Relaxed crystal structures

Li2ReO3 (C2/m), relaxed in r2SCAN:
{"group": "C2/m", "cell": {"a": 4.857, "b": 9.363, "c": 4.854, "beta": 109.47}, "sites": [["Li", "8j", 0.2447, 0.178, 0.2556], ["Re", "4i", 0.2772, 0, 0.7786], ["O", "2a", 0, 0, 0], ["O", "2d", 0, 0.5, 0.5], ["O", "4g", 0, 0.3292, 0], ["O", "4h", 0, 0.1452, 0.5]]}

Li2ReO3 (C2/m), relaxed in r2SCAN:
{"group": "C2/m", "cell": {"a": 9.815, "b": 3.975, "c": 5.636, "beta": 107.47}, "sites": [["Re", "4i", 0.0005, 0, 0.2211], ["O", "4i", 0.0021, 0.5, 0.2407], ["O", "4i", 0.1711, 0, 0.0901], ["O", "4i", 0.1437, 0, 0.5742], ["Li", "4i", 0.1891, 0.5, 0.105], ["Li", "4i", 0.1666, 0.5, 0.5855]]}
